Relaxed structures: Pbcn W2C(111) on R-3m As(0001)

3 cells of W2C(111) on 12 of As(0001), with [1-10] along [1-210]; the film is strained by +3.4% and −3.0% in the plane and −0.1% along its normal. The learned potential PET-MAD placed the film on the substrate, for up to three pairs of terminations. DFT then relaxed up to 6 Å on each side of the interface, with the rest of the substrate held and the rest of the film rigid, and the same atoms of each slab alone.

The interface (96 As, 48 C and 96 W atoms), relaxed in r2SCAN+rVV10:
240
Lattice="-7.5307 0 0 0 -19.5653 0 0 0 38.4" pbc="T T F"
As -7.526 -19.562 6.533
As -3.76 -19.562 6.533
As -5.643 -16.301 6.533
As -1.878 -16.301 6.533
As -7.526 -13.04 6.533
As -3.76 -13.04 6.533
As -5.643 -9.78 6.533
As -1.878 -9.78 6.533
As -7.526 -6.519 6.533
As -3.76 -6.519 6.533
As -5.643 -3.258 6.533
As -1.878 -3.258 6.533
As -5.644 -18.475 7.827
As -1.879 -18.475 7.827
As -7.527 -15.214 7.827
As -3.761 -15.214 7.827
As -5.644 -11.953 7.827
As -1.879 -11.953 7.827
As -7.527 -8.693 7.827
As -3.761 -8.693 7.827
As -5.644 -5.432 7.827
As -1.879 -5.432 7.827
As -7.527 -2.171 7.827
As -3.761 -2.171 7.827
As -3.765 -17.391 10.125
As 0.001 -17.391 10.125
As -5.647 -14.13 10.125
As -1.882 -14.13 10.125
As -3.765 -10.87 10.125
As 0.001 -10.87 10.125
As -5.647 -7.609 10.125
As -1.882 -7.609 10.125
As -3.765 -4.348 10.125
As 0.001 -4.348 10.125
As -5.647 -1.087 10.125
As -1.882 -1.087 10.125
As -5.648 -16.304 11.405
As -1.883 -16.304 11.405
As -3.765 -13.043 11.405
As 0 -13.043 11.405
As -5.648 -9.783 11.405
As -1.883 -9.783 11.405
As -3.765 -6.522 11.405
As 0 -6.522 11.405
As -5.648 -3.261 11.405
As -1.883 -3.261 11.405
As -3.765 0 11.405
As 0 0 11.405
As -5.648 -18.478 13.696
As -1.883 -18.478 13.696
As -3.765 -15.217 13.696
As 0 -15.217 13.696
As -5.648 -11.957 13.696
As -1.883 -11.957 13.696
As -3.765 -8.696 13.696
As 0 -8.696 13.696
As -5.648 -5.435 13.696
As -1.883 -5.435 13.696
As -3.765 -2.174 13.696
As 0 -2.174 13.696
As -7.525 -17.399 14.985
As -3.768 -17.399 14.975
As -5.629 -14.141 14.986
As -1.89 -14.126 15
As -3.768 -10.853 14.998
As -0.001 -10.877 14.986
As -5.648 -7.593 15.011
As -1.883 -7.598 15.008
As -7.529 -4.388 15.049
As -3.766 -4.346 15.009
As -5.649 -1.07 15.005
As -1.859 -1.064 14.979
As -5.692 -16.228 16.895
As -1.935 -16.423 17.406
As -0.053 -6.496 17.474
As -2.23 -2.996 17.544
As -3.918 -12.887 17.732
As -0.037 -14.821 17.783
As -3.594 -19.476 17.851
As -6.645 -10.268 17.877
As -1.577 -10.336 17.893
As -6.101 -2.95 18.157
As -3.889 -15.238 18.404
As -1.976 -5.316 18.46
As -5.42 -18.086 18.663
As -3.887 -6.851 18.657
As -5.915 -5.293 18.857
As -0.367 -19.393 19.053
As -4.057 -2.061 19.088
As -5.85 -12.396 19.159
As -1.927 -12.367 19.195
As -2.334 -17.906 19.409
As -4.159 -9.276 19.634
As -1.3 -2.682 19.817
As -6.884 -15.655 19.921
As -7.279 -9.305 20.061
W -4.5 -16.559 20.585
W -1.977 -10.158 20.641
W -6.739 -3.691 20.691
W -6.742 -18.04 20.975
W -4.276 -11.514 20.985
W -1.561 -4.963 20.985
W -3.127 -7.452 21.293
W -5.666 -13.974 21.432
W -0.557 -0.931 21.428
W -3.165 -2.216 21.61
C -1.181 -6.8 21.727
C -6.165 -0.296 21.735
C -2.599 -0.234 21.721
C -3.756 -13.309 21.797
C -0.083 -13.176 21.775
W -5.601 -8.698 21.755
C -5.047 -6.722 21.756
W -0.746 -15.104 21.919
W -1.951 -17.845 22.096
W -6.982 -11.242 22.139
W -4.41 -4.808 22.183
W -4.419 -19.081 22.446
W -1.938 -12.527 22.414
C -3.855 -17.037 22.526
W -6.899 -6.083 22.456
C -0.073 -17.093 22.602
C -5.049 -10.574 22.625
C -1.341 -10.507 22.606
C -2.509 -4.038 22.552
C -6.305 -4.037 22.655
W -3.236 -15.031 22.82
W -0.706 -8.508 22.829
W -5.696 -1.994 22.817
W -5.758 -16.267 23.11
W -3.222 -9.72 23.137
W -0.68 -3.234 23.132
W -7.064 -18.897 23.627
W -2.026 -5.866 23.62
W -4.551 -12.361 23.66
W -1.982 -0.607 23.817
W -6.98 -13.616 23.87
W -4.455 -7.101 23.878
W -3.32 -3.197 24.343
W -0.83 -16.248 24.37
W -5.842 -9.716 24.368
W -3.364 -17.457 24.605
W -0.829 -10.936 24.626
W -5.832 -4.429 24.643
C -5.234 -2.386 24.845
C -6.526 -15.437 24.892
C -2.749 -15.43 24.854
C -4.005 -8.916 24.905
C -0.22 -8.903 24.85
C -1.49 -2.39 24.887
W -4.649 -0.358 25.031
W -2.136 -13.416 25.052
W -7.145 -6.884 25.066
W -4.634 -14.745 25.47
W -2.112 -8.22 25.451
W -7.133 -1.703 25.465
C -2.773 -19.265 25.617
C -0.262 -12.738 25.648
C -5.263 -6.226 25.649
C -1.511 -6.212 25.643
C -6.537 -19.263 25.651
C -4.021 -12.742 25.665
W -5.897 -17.261 25.862
W -3.384 -10.742 25.871
W -0.886 -4.208 25.864
W -0.927 -18.488 26.122
W -5.943 -11.954 26.13
W -3.418 -5.425 26.128
W -7.27 -14.549 26.638
W -4.76 -8.027 26.638
W -2.25 -1.505 26.638
W -2.213 -15.796 26.888
W -7.233 -9.274 26.888
W -4.723 -2.752 26.888
W -3.554 -18.362 27.403
W -1.044 -11.84 27.403
W -6.064 -5.318 27.403
W -3.582 -13.069 27.677
W -1.071 -6.547 27.677
W -6.092 -0.025 27.677
C -5.446 -17.604 27.913
C -1.677 -17.608 27.866
C -6.698 -11.086 27.866
C -2.936 -11.083 27.913
C -4.188 -4.564 27.866
C -0.426 -4.561 27.913
W -4.842 -15.604 28.078
W -2.332 -9.082 28.078
W -7.353 -2.56 28.078
W -7.351 -16.897 28.457
W -4.841 -10.376 28.457
W -2.331 -3.854 28.457
C -6.735 -14.896 28.677
C -3.011 -14.869 28.651
C -4.225 -8.374 28.677
C -0.5 -8.348 28.651
C -1.715 -1.852 28.677
C -5.521 -1.826 28.651
W -1.111 -19.412 28.868
W -6.132 -12.891 28.868
W -3.622 -6.369 28.868
W -1.147 -14.129 29.113
W -6.168 -7.607 29.113
W -3.658 -1.085 29.113
W -2.463 -16.702 29.636
W -7.484 -10.18 29.636
W -4.974 -3.659 29.636
W -4.973 -18.071 29.967
W -2.462 -11.549 29.967
W -7.483 -5.027 29.967
W -3.791 -14.055 30.462
W -1.28 -7.533 30.462
W -6.301 -1.011 30.462
W -6.372 -15.167 30.73
W -3.862 -8.645 30.73
W -1.352 -2.123 30.73
W -0.054 -17.734 31.035
W -5.074 -11.212 31.035
W -2.564 -4.69 31.035
C -1.984 -13.269 31.07
C -5.621 -13.235 31.064
C -7.004 -6.748 31.07
C -3.111 -6.713 31.064
C -4.494 -0.226 31.07
C -0.601 -0.191 31.064
W -2.559 -19.041 31.22
W -0.049 -12.52 31.22
W -5.069 -5.998 31.22
W -1.332 -15.153 31.591
W -6.353 -8.632 31.591
W -3.842 -2.11 31.591
C -5.828 -17.004 31.691
C -3.318 -10.482 31.691
C -0.807 -3.96 31.691
W -3.912 -16.441 31.796
W -1.402 -9.919 31.796
W -6.422 -3.397 31.796
C -1.93 -17.138 31.855
C -6.95 -10.616 31.855
C -4.44 -4.094 31.855

The strained slab of Pbcn W2C(111) alone (48 C and 96 W atoms), relaxed in r2SCAN+rVV10:
144
Lattice="-7.5307 0 0 0 -19.5653 0 0 0 25.6" pbc="T T F"
W -4.651 -16.5 7.268
W -2.139 -9.979 7.269
W -7.157 -3.46 7.268
W -6.662 -18.04 7.553
W -4.15 -11.518 7.553
W -1.639 -4.996 7.552
W -5.605 -14.108 8.037
W -3.095 -7.587 8.037
W -0.585 -1.066 8.037
C -3.671 -13.416 8.054
C -0.045 -13.242 8.071
C -1.161 -6.894 8.054
C -5.065 -6.72 8.071
C -6.182 -0.372 8.054
C -2.555 -0.198 8.07
W -0.661 -15.18 8.315
W -5.681 -8.657 8.315
W -3.172 -2.135 8.316
W -1.942 -17.865 8.635
W -6.963 -11.343 8.635
W -4.453 -4.82 8.635
W -4.42 -19.124 8.861
W -1.909 -12.602 8.861
W -6.93 -6.081 8.86
C -3.825 -17.067 9.048
C -0.065 -17.078 9.049
C -5.085 -10.555 9.048
C -1.315 -10.546 9.049
C -6.336 -4.024 9.05
C -2.576 -4.034 9.046
W -3.15 -15.051 9.296
W -0.64 -8.529 9.296
W -5.661 -2.007 9.296
W -5.749 -16.294 9.635
W -3.239 -9.772 9.635
W -0.729 -3.25 9.635
W -7.089 -18.892 10.127
W -4.578 -12.37 10.127
W -2.068 -5.847 10.127
W -7.027 -13.634 10.34
W -4.517 -7.112 10.34
W -2.008 -0.59 10.34
W -0.832 -16.24 10.86
W -5.853 -9.718 10.859
W -3.343 -3.197 10.859
W -3.367 -17.458 11.095
W -0.857 -10.936 11.095
W -5.877 -4.414 11.095
C -2.75 -15.429 11.34
C -0.24 -8.908 11.34
C -5.261 -2.386 11.341
C -6.529 -15.43 11.393
C -4.019 -8.908 11.393
C -1.509 -2.386 11.393
W -2.149 -13.411 11.512
W -7.17 -6.889 11.512
W -4.66 -0.367 11.513
W -4.641 -14.747 11.972
W -2.131 -8.225 11.972
W -7.151 -1.703 11.972
C -6.548 -19.268 12.134
C -2.791 -19.253 12.12
C -4.037 -12.746 12.134
C -0.28 -12.731 12.12
C -5.301 -6.21 12.12
C -1.527 -6.224 12.133
W -5.924 -17.26 12.364
W -3.414 -10.738 12.364
W -0.904 -4.216 12.364
W -0.936 -18.477 12.606
W -5.957 -11.955 12.606
W -3.447 -5.433 12.605
W -7.285 -14.545 13.127
W -4.775 -8.023 13.127
W -2.265 -1.501 13.127
W -2.228 -15.792 13.376
W -7.248 -9.27 13.376
W -4.738 -2.748 13.376
W -3.569 -18.358 13.891
W -1.059 -11.836 13.891
W -6.08 -5.314 13.891
W -3.597 -13.065 14.165
W -1.086 -6.543 14.165
W -6.107 -0.021 14.165
C -5.461 -17.601 14.401
C -1.693 -17.604 14.355
C -6.713 -11.082 14.355
C -2.951 -11.079 14.401
C -4.203 -4.56 14.355
C -0.441 -4.557 14.401
W -4.857 -15.6 14.566
W -2.347 -9.078 14.566
W -7.368 -2.556 14.566
W -7.367 -16.893 14.945
W -4.856 -10.372 14.945
W -2.346 -3.85 14.945
C -3.026 -14.866 15.14
C -0.515 -8.344 15.14
C -5.536 -1.822 15.14
C -6.751 -14.892 15.165
C -4.24 -8.37 15.165
C -1.73 -1.848 15.165
W -1.126 -19.409 15.356
W -6.147 -12.887 15.356
W -3.637 -6.365 15.356
W -1.163 -14.125 15.602
W -6.183 -7.603 15.602
W -3.673 -1.081 15.602
W -2.478 -16.698 16.124
W -7.499 -10.177 16.124
W -4.989 -3.655 16.124
W -4.988 -18.067 16.455
W -2.477 -11.545 16.455
W -7.498 -5.023 16.455
W -3.806 -14.051 16.95
W -1.295 -7.529 16.95
W -6.316 -1.007 16.95
W -6.387 -15.163 17.219
W -3.877 -8.641 17.219
W -1.367 -2.119 17.219
W -0.069 -17.73 17.523
W -5.089 -11.208 17.523
W -2.579 -4.687 17.523
C -1.999 -13.265 17.559
C -5.636 -13.231 17.552
C -7.019 -6.744 17.559
C -3.126 -6.709 17.552
C -4.509 -0.222 17.559
C -0.616 -0.187 17.552
W -2.574 -19.038 17.709
W -0.064 -12.516 17.709
W -5.084 -5.994 17.709
W -1.347 -15.149 18.08
W -6.368 -8.628 18.08
W -3.858 -2.106 18.08
C -5.843 -17 18.179
C -3.333 -10.478 18.179
C -0.823 -3.957 18.179
C -1.945 -17.134 18.344
W -3.927 -16.437 18.285
C -6.965 -10.612 18.344
W -1.417 -9.915 18.285
C -4.455 -4.09 18.344
W -6.437 -3.393 18.285

The interface (96 As, 48 C and 96 W atoms), relaxed in r2SCAN+rVV10:
240
Lattice="-7.5307 0 0 0 -19.5653 0 0 0 38.4" pbc="T T F"
As -7.526 -19.562 6.505
As -3.76 -19.562 6.505
As -5.643 -16.301 6.505
As -1.878 -16.301 6.505
As -7.526 -13.04 6.505
As -3.76 -13.04 6.505
As -5.643 -9.78 6.505
As -1.878 -9.78 6.505
As -7.526 -6.519 6.505
As -3.76 -6.519 6.505
As -5.643 -3.258 6.505
As -1.878 -3.258 6.505
As -5.644 -18.475 7.799
As -1.879 -18.475 7.799
As -7.527 -15.214 7.799
As -3.761 -15.214 7.799
As -5.644 -11.953 7.799
As -1.879 -11.953 7.799
As -7.527 -8.693 7.799
As -3.761 -8.693 7.799
As -5.644 -5.432 7.799
As -1.879 -5.432 7.799
As -7.527 -2.171 7.799
As -3.761 -2.171 7.799
As -3.765 -17.391 10.097
As 0.001 -17.391 10.097
As -5.647 -14.13 10.097
As -1.882 -14.13 10.097
As -3.765 -10.87 10.097
As 0.001 -10.87 10.097
As -5.647 -7.609 10.097
As -1.882 -7.609 10.097
As -3.765 -4.348 10.097
As 0.001 -4.348 10.097
As -5.647 -1.087 10.097
As -1.882 -1.087 10.097
As -5.648 -16.304 11.377
As -1.883 -16.304 11.377
As -3.765 -13.043 11.377
As 0 -13.043 11.377
As -5.648 -9.783 11.377
As -1.883 -9.783 11.377
As -3.765 -6.522 11.377
As 0 -6.522 11.377
As -5.648 -3.261 11.377
As -1.883 -3.261 11.377
As -3.765 0 11.377
As 0 0 11.377
As -5.648 -18.478 13.668
As -1.883 -18.478 13.668
As -3.765 -15.217 13.668
As 0 -15.217 13.668
As -5.648 -11.957 13.668
As -1.883 -11.957 13.668
As -3.765 -8.696 13.668
As 0 -8.696 13.668
As -5.648 -5.435 13.668
As -1.883 -5.435 13.668
As -3.765 -2.174 13.668
As 0 -2.174 13.668
As -5.687 -1.096 14.947
As -3.762 -17.37 14.978
As -0.006 -17.386 14.97
As -5.638 -14.119 14.972
As -1.866 -14.134 14.959
As -3.781 -10.867 14.973
As -0.018 -10.877 14.973
As -5.645 -7.592 14.969
As -1.883 -7.595 14.976
As -3.757 -4.356 14.967
As -7.522 -4.329 14.978
As -1.869 -1.093 14.989
As -5.668 -9.707 17.156
As -3.831 -0.058 17.185
As -4.652 -2.409 17.378
As -3.45 -13.085 17.529
As -1.921 -9.854 17.471
As -7.281 -6.508 17.709
As -0.976 -2.543 17.682
As -5.522 -16.325 17.834
As -3.655 -6.595 17.988
As -1.955 -16.738 18.44
As -7.503 -13.342 18.434
As -5.379 -11.823 18.356
As -6.965 -19.217 18.5
As -7.509 -8.825 18.712
As -2.065 -0.589 18.699
As -3.949 -8.881 18.772
As -3.798 -15.053 18.966
As -1.739 -11.75 19.014
As -6.459 -2.022 18.973
As -4.795 -18.302 19.061
As -1.647 -6.192 19.227
As -6.146 -4.866 19.241
As -3.288 -3.187 19.419
As -7.455 -16.3 19.648
W -1.145 -18.51 20.413
W -3.911 -5.374 20.401
W -6.365 -11.94 20.593
W -0.146 -14.241 20.995
W -5.175 -7.923 21.013
W -2.67 -1.357 21.028
W -2.735 -15.614 21.236
C -5.686 -13.74 21.268
C -2.174 -13.642 21.263
W -0.2 -9.118 21.253
C -7.119 -7.17 21.323
C -3.328 -7.219 21.334
W -5.244 -2.621 21.278
C -4.682 -0.655 21.288
C -0.72 -0.747 21.342
W -3.979 -18.28 21.618
W -1.52 -11.703 21.639
W -6.495 -5.253 21.701
W -1.491 -6.451 21.881
W -6.49 -19.474 22.031
C -2.075 -17.485 22.035
C -3.4 -10.926 22.039
C -5.855 -17.476 22.067
W -3.979 -12.936 22.069
C -0.858 -4.46 22.056
C -7.146 -10.962 22.166
C -4.611 -4.471 22.163
W -5.219 -15.493 22.336
W -2.697 -8.993 22.327
W -0.255 -2.484 22.356
W -0.224 -16.676 22.535
W -5.27 -10.147 22.56
W -2.747 -3.693 22.575
W -1.593 -19.275 23.148
W -6.618 -12.81 23.183
W -4.099 -6.277 23.159
W -1.541 -14.051 23.378
W -6.567 -7.552 23.4
W -4.033 -0.999 23.391
W -2.876 -16.652 23.851
W -0.377 -10.133 23.919
W -5.397 -3.605 23.898
W -5.415 -17.868 24.155
W -2.932 -11.339 24.169
W -0.43 -4.831 24.161
C -4.787 -15.855 24.348
C -1.017 -15.878 24.345
C -6.03 -9.365 24.368
C -2.298 -9.335 24.355
C -7.317 -2.818 24.374
C -3.53 -2.835 24.368
W -4.191 -13.848 24.593
W -1.678 -7.343 24.575
W -6.702 -0.804 24.574
W -6.697 -15.165 24.968
W -4.189 -8.643 24.988
W -1.681 -2.102 24.974
C -6.083 -13.168 25.184
C -2.316 -13.173 25.154
C -7.338 -6.651 25.162
C -3.561 -6.647 25.172
C -4.827 -0.133 25.154
C -1.058 -0.109 25.157
W -0.435 -17.66 25.358
W -5.454 -11.15 25.373
W -2.936 -4.635 25.355
W -2.978 -18.918 25.651
W -0.474 -12.392 25.658
W -5.493 -5.874 25.654
W -1.797 -14.994 26.151
W -6.818 -8.472 26.151
W -4.307 -1.95 26.151
W -4.27 -16.241 26.401
W -1.76 -9.72 26.401
W -6.78 -3.198 26.401
W -5.605 -18.804 26.903
W -3.094 -12.282 26.903
W -0.584 -5.76 26.903
W -5.641 -13.526 27.194
W -3.131 -7.004 27.194
W -0.621 -0.482 27.194
C -3.742 -18.054 27.398
C -7.522 -18.041 27.372
C -5.012 -11.52 27.372
C -1.231 -11.533 27.398
C -6.252 -5.011 27.398
C -2.502 -4.998 27.372
W -6.899 -16.044 27.616
W -4.388 -9.522 27.616
W -1.878 -3 27.616
W -1.887 -17.335 27.982
W -6.907 -10.813 27.982
W -4.397 -4.292 27.982
C -5.057 -15.316 28.179
C -1.258 -15.341 28.201
C -6.279 -8.82 28.201
C -2.547 -8.794 28.179
C -3.768 -2.298 28.201
C -0.036 -2.273 28.179
W -0.65 -13.334 28.393
W -5.67 -6.812 28.393
W -3.16 -0.291 28.393
W -3.183 -14.578 28.632
W -0.673 -8.057 28.632
W -5.694 -1.535 28.632
W -4.527 -17.142 29.178
W -2.017 -10.62 29.178
W -7.037 -4.098 29.178
W -6.991 -18.4 29.37
W -4.481 -11.878 29.37
W -1.971 -5.356 29.37
W -5.883 -14.489 30.019
W -3.373 -7.967 30.019
W -0.862 -1.446 30.019
W -0.847 -15.68 30.269
W -5.868 -9.158 30.269
W -3.357 -2.636 30.269
C -3.969 -13.73 30.363
C -1.459 -7.208 30.363
C -6.479 -0.686 30.363
W -2.084 -18.252 30.593
C -0.201 -13.727 30.598
W -7.104 -11.73 30.593
C -5.221 -7.205 30.598
W -4.594 -5.208 30.593
C -2.711 -0.684 30.598
W -4.602 -19.451 30.838
W -2.091 -12.93 30.838
W -7.112 -6.408 30.838
W -3.36 -15.599 31.17
W -0.85 -9.078 31.17
W -5.87 -2.556 31.17
C -3.89 -17.562 31.395
C -0.358 -17.382 31.386
W -5.883 -16.854 31.442
C -1.379 -11.04 31.395
C -5.378 -10.86 31.386
W -3.373 -10.332 31.442
C -6.4 -4.518 31.395
C -2.868 -4.338 31.386
W -0.863 -3.811 31.442
W -7.269 -19.255 31.899
W -4.759 -12.733 31.899
W -2.249 -6.212 31.899

The strained slab of Pbcn W2C(111) alone (48 C and 96 W atoms), relaxed in r2SCAN+rVV10:
144
Lattice="-7.5307 0 0 0 -19.5653 0 0 0 25.6" pbc="T T F"
W -1.353 -18.486 7.169
W -6.373 -11.964 7.169
W -3.863 -5.443 7.169
C -5.742 -13.838 7.633
C -3.232 -7.316 7.633
C -0.722 -0.794 7.633
W -0.222 -14.385 7.676
C -2.219 -13.662 7.662
W -5.242 -7.864 7.676
C -7.239 -7.14 7.662
W -2.732 -1.342 7.676
C -4.729 -0.619 7.662
W -2.76 -15.633 7.873
W -0.249 -9.111 7.873
W -5.27 -2.589 7.873
W -4.027 -18.292 8.217
W -1.516 -11.77 8.217
W -6.537 -5.248 8.217
W -6.533 -19.48 8.503
C -5.914 -17.48 8.521
W -4.022 -12.958 8.503
C -3.404 -10.958 8.521
W -1.512 -6.436 8.503
C -0.893 -4.436 8.521
C -2.147 -17.493 8.669
C -7.167 -10.971 8.669
C -4.657 -4.449 8.669
W -5.283 -15.52 8.841
W -2.773 -8.998 8.841
W -0.262 -2.476 8.841
W -0.264 -16.699 9.063
W -5.285 -10.177 9.063
W -2.774 -3.655 9.063
W -1.63 -19.331 9.693
W -6.65 -12.809 9.693
W -4.14 -6.287 9.693
W -1.562 -14.033 9.904
W -6.583 -7.511 9.904
W -4.072 -0.989 9.904
W -2.901 -16.603 10.409
W -0.391 -10.081 10.408
W -5.412 -3.559 10.408
W -5.433 -17.858 10.673
W -2.923 -11.336 10.673
W -0.413 -4.814 10.673
C -1.022 -15.872 10.889
C -4.826 -15.838 10.89
C -6.042 -9.35 10.889
C -2.316 -9.317 10.89
C -7.336 -2.795 10.89
C -3.532 -2.829 10.889
W -4.208 -13.837 11.086
W -1.698 -7.315 11.086
W -6.718 -0.793 11.086
W -6.71 -15.151 11.509
W -4.2 -8.63 11.509
W -1.69 -2.108 11.509
C -6.091 -13.156 11.704
C -2.339 -13.153 11.689
C -7.36 -6.632 11.689
C -3.581 -6.634 11.704
C -4.85 -0.11 11.689
C -1.071 -0.112 11.704
W -0.446 -17.656 11.896
W -5.467 -11.135 11.896
W -2.957 -4.613 11.896
W -2.994 -18.904 12.175
W -0.484 -12.383 12.176
W -5.505 -5.861 12.176
W -1.812 -14.979 12.677
W -6.832 -8.457 12.677
W -4.322 -1.935 12.677
W -4.285 -16.226 12.927
W -1.775 -9.704 12.927
W -6.795 -3.183 12.927
W -5.619 -18.789 13.429
W -3.109 -12.267 13.429
W -0.599 -5.745 13.429
W -5.656 -13.511 13.72
W -3.146 -6.989 13.72
W -0.636 -0.467 13.72
C -3.756 -18.039 13.924
C -0.006 -18.026 13.898
C -5.027 -11.505 13.898
C -1.246 -11.517 13.924
C -6.267 -4.995 13.924
C -2.516 -4.983 13.898
W -6.913 -16.029 14.142
W -4.403 -9.507 14.142
W -1.893 -2.985 14.142
W -1.902 -17.32 14.508
W -6.922 -10.798 14.508
W -4.412 -4.276 14.508
C -5.072 -15.301 14.705
C -1.273 -15.326 14.726
C -6.294 -8.804 14.726
C -2.562 -8.779 14.705
C -3.783 -2.283 14.726
C -0.051 -2.257 14.705
W -0.664 -13.319 14.919
W -5.685 -6.797 14.919
W -3.175 -0.276 14.919
W -3.198 -14.563 15.158
W -0.688 -8.041 15.158
W -5.708 -1.52 15.158
W -4.542 -17.127 15.704
W -2.032 -10.605 15.704
W -7.052 -4.083 15.704
W -7.006 -18.385 15.896
W -4.496 -11.863 15.896
W -1.986 -5.341 15.896
W -5.898 -14.474 16.545
W -3.387 -7.952 16.545
W -0.877 -1.43 16.545
W -0.862 -15.664 16.795
W -5.882 -9.143 16.795
W -3.372 -2.621 16.795
C -3.984 -13.715 16.889
C -1.473 -7.193 16.889
C -6.494 -0.671 16.889
W -2.098 -18.237 17.119
C -0.215 -13.712 17.124
W -7.119 -11.715 17.119
C -5.236 -7.19 17.124
W -4.609 -5.193 17.119
C -2.725 -0.668 17.124
W -4.616 -19.436 17.364
W -2.106 -12.915 17.364
W -7.127 -6.393 17.364
W -3.375 -15.584 17.696
W -0.864 -9.062 17.696
W -5.885 -2.541 17.696
C -3.905 -17.547 17.921
C -0.372 -17.367 17.912
C -1.394 -11.025 17.921
C -5.393 -10.845 17.912
C -6.415 -4.503 17.921
C -2.883 -4.323 17.912
W -5.898 -16.839 17.968
W -3.388 -10.317 17.968
W -0.877 -3.795 17.968
W -7.284 -19.24 18.426
W -4.774 -12.718 18.426
W -2.264 -6.197 18.426
